Relaxed surfaces of HfSSe (P3m1)

Miller indices refer to the conventional cell with roughly a = 3.7 Å, c = 6.0 Å. A slab's termination, or an adsorbate's site, needn't be the most stable one. Unless it was free, the lattice is the bulk crystal's, which may come from another functional.

A (01-13) slab (9 Hf, 9 S and 9 Se atoms), relaxed in r2SCAN+D4 with the first 11 atoms held:
27
Lattice="3.6983 0 0 -1.8491 11.4029 0 0 0 30.1641" pbc="T T F"
Se 1.849 3.639 12.316
S 0 9.745 12.674
Hf 1.849 8.101 13.264
Se 0 6.337 14.041
S 0 1.041 14.399
Hf 0 10.8 14.988
Se 1.849 9.036 15.765
S 1.849 3.739 16.124
Hf 0 2.096 16.713
Se 1.849 0.332 17.49
S 0 6.438 17.848
S 1.849 1.591 7.563
Hf 1.849 11.339 8.347
Se 0 9.575 8.361
S 0 4.343 9.222
Hf 1.849 2.722 9.796
Se 0 0.933 10.692
S 1.849 7.048 10.949
Hf 0 5.41 11.547
Hf 1.849 4.786 18.428
Se 0 3.032 19.214
S 1.849 9.097 19.41
Hf 0 7.464 20.188
Se 1.849 5.732 20.954
S 1.849 0.466 21.422
Hf 1.849 10.298 21.527
Se 0 8.596 22.586
